Relaxed structures: W(110) on TaN-ended Ta2N(10−11) (ε-Fe2N structure)

The metal film is strained to fit the substrate, and the learned potential PET-MAD placed it. DFT then relaxed the substrate's upper half and the film's two nearest planes, with the rest of the film rigid.

The substrate's slab alone (18 N and 36 Ta atoms), relaxed in r2SCAN+rVV10:
54
Lattice="1.9307 4.9132 0 -12.5026 4.9132 0 0 0 28.7919" pbc="T T F"
Ta -0.209 1.63 5.5
Ta -5.495 6.543 5.5
Ta -2.83 2.124 5.998
Ta -8.116 7.037 5.998
Ta -5.138 3.947 6.497
Ta -10.424 8.86 6.497
N -10.296 4.065 6.634
N -3.08 4.065 6.634
Ta -8.202 4.128 6.986
Ta -0.985 4.128 6.986
N -6.705 2.659 7.172
N 0.511 2.659 7.172
Ta -10.539 6.01 7.468
Ta -3.323 6.01 7.468
N -8.396 6.125 7.834
N -1.179 6.125 7.834
Ta -0.962 1.324 8.128
Ta -6.248 6.237 8.128
Ta -3.303 3.172 8.697
Ta -8.588 8.086 8.697
Ta -6.253 3.393 9.16
Ta 0.963 3.393 9.16
Ta -8.595 5.267 9.782
Ta -1.378 5.267 9.782
N -1.171 0.46 10.05
N -6.457 5.373 10.05
Ta -11.521 5.483 10.294
Ta -4.304 5.483 10.294
N -10.052 3.951 10.628
N -2.835 3.951 10.628
Ta -1.385 2.418 10.946
Ta -6.67 7.331 10.946
N 0.745 2.496 11.16
N -4.541 7.409 11.16
Ta -4.337 2.642 11.402
Ta -9.623 7.555 11.402
Ta -6.62 4.455 11.96
Ta 0.597 4.455 11.96
Ta -9.734 4.741 12.601
Ta -2.517 4.741 12.601
Ta 0.536 1.647 13.154
Ta -4.749 6.56 13.154
N -9.833 6.674 13.43
N -2.616 6.674 13.43
Ta -2.412 1.762 13.543
Ta -7.698 6.675 13.543
N -6.145 5.206 14.004
N 1.072 5.206 14.004
Ta -4.651 3.685 14.09
Ta -9.937 8.598 14.09
Ta -7.774 3.898 14.406
Ta -0.558 3.898 14.406
N -2.6 3.581 14.55
N -7.886 8.494 14.55

The strained film alone (40 W atoms), relaxed in r2SCAN+rVV10:
40
Lattice="1.9307 4.9132 0 -12.5026 4.9132 0 0 0 28.7919" pbc="T T F"
W -0.255 0.421 16.774
W -5.063 2.877 16.774
W -2.176 2.877 16.774
W 0.71 2.877 16.774
W -9.871 5.334 16.774
W -6.984 5.334 16.774
W -4.098 5.334 16.774
W -1.211 5.334 16.774
W -8.905 7.79 16.774
W -6.019 7.79 16.774
W -4.106 1.652 18.927
W -1.219 1.652 18.927
W -8.914 4.109 18.927
W -6.027 4.109 18.927
W -3.14 4.109 18.927
W -0.254 4.109 18.927
W -10.835 6.565 18.927
W -7.948 6.565 18.927
W -5.062 6.565 18.927
W -9.87 9.022 18.927
W -0.259 0.423 21.165
W -5.067 2.88 21.165
W -2.181 2.88 21.165
W 0.706 2.88 21.165
W -9.875 5.336 21.165
W -6.989 5.336 21.165
W -4.102 5.336 21.165
W -1.215 5.336 21.165
W -8.91 7.793 21.165
W -6.023 7.793 21.165
W -4.107 1.651 23.4
W -1.22 1.651 23.4
W -8.915 4.108 23.4
W -6.028 4.108 23.4
W -3.141 4.108 23.4
W -0.255 4.108 23.4
W -10.836 6.565 23.4
W -7.949 6.565 23.4
W -5.063 6.565 23.4
W -9.871 9.021 23.4
